Relaxed crystal structures

NaCrF3 (P-1), relaxed in r2SCAN:
{"group": "P-1", "cell": {"a": 5.5, "b": 5.663, "c": 8.209, "alpha": 89.61, "beta": 87.17, "gamma": 84.32}, "sites": [["Cr", "1d", 0.5, 0, 0], ["Cr", "1c", 0, 0.5, 0], ["Cr", "1f", 0.5, 0, 0.5], ["Cr", "1g", 0, 0.5, 0.5], ["Na", "2i", 0.969, 0.062, 0.2372], ["Na", "2i", 0.5038, 0.5504, 0.2698], ["F", "2i", 0.7222, 0.3314, 0.0797], ["F", "2i", 0.8166, 0.8156, 0.0493], ["F", "2i", 0.6773, 0.2753, 0.4451], ["F", "2i", 0.7923, 0.7867, 0.4153], ["F", "2i", 0.1284, 0.4251, 0.2782], ["F", "2i", 0.3726, 0.9324, 0.2217]]}

KCrF3 (I4/mcm), relaxed in r2SCAN:
{"group": "I4/mcm", "cell": {"a": 6.052, "c": 7.967}, "sites": [["K", "4a", 0, 0, 0.25], ["Cr", "4d", 0, 0.5, 0], ["F", "4b", 0, 0.5, 0.25], ["F", "8h", 0.2294, 0.7294, 0]]}

RbCrF3 (P3121), relaxed in r2SCAN:
{"group": "P3_121", "cell": {"a": 5.973, "c": 7.338}, "sites": [["Rb", "3b", 0.6563, 0, "5/6"], ["Cr", "3a", 0.683, 0, "1/3"], ["F", "3b", 0.1483, 0, "5/6"], ["F", "6c", 0.859, 0.3789, 0.5064]]}

RbFeF3 (C2/m), relaxed in r2SCAN:
{"group": "C2/m", "cell": {"a": 10.306, "b": 6.053, "c": 10.236, "beta": 108.92}, "sites": [["Fe", "2a", 0, 0, 0], ["Fe", "2d", 0.5, 0, 0.5], ["Fe", "4i", 0.4054, 0, 0.2276], ["Rb", "4i", 0.1266, 0, 0.389], ["Rb", "4i", 0.2901, 0, 0.8607], ["F", "4i", 0.6103, 0, 0.3713], ["F", "8j", 0.3725, 0.2319, 0.3618], ["F", "4i", 0.1968, 0, 0.1157], ["F", "8j", 0.9538, 0.2513, 0.122]]}

RbCrF3 (I4/mcm), relaxed in r2SCAN:
{"group": "I4/mcm", "cell": {"a": 6.173, "c": 8.02}, "sites": [["Rb", "4a", 0, 0, 0.25], ["Cr", "4d", 0, 0.5, 0], ["F", "4b", 0, 0.5, 0.25], ["F", "8h", 0.2251, 0.7251, 0]]}

CsCrF3 (P3121), relaxed in r2SCAN:
{"group": "P3_121", "cell": {"a": 6.151, "c": 7.571}, "sites": [["Cs", "3b", 0.6547, 0, "5/6"], ["Cr", "3a", 0.6906, 0, "1/3"], ["F", "3b", 0.1461, 0, "5/6"], ["F", "6c", 0.8623, 0.3946, 0.5152]]}

KFeF3 (C2/m), relaxed in r2SCAN:
{"group": "C2/m", "cell": {"a": 10.131, "b": 5.926, "c": 9.996, "beta": 108.17}, "sites": [["Fe", "2a", 0, 0, 0], ["Fe", "2d", 0.5, 0, 0.5], ["Fe", "4i", 0.3971, 0, 0.231], ["K", "4i", 0.129, 0, 0.3988], ["K", "4i", 0.2922, 0, 0.8557], ["F", "4i", 0.6092, 0, 0.3628], ["F", "8j", 0.3731, 0.2458, 0.3689], ["F", "4i", 0.1844, 0, 0.1456], ["F", "8j", 0.9312, 0.2534, 0.1092]]}
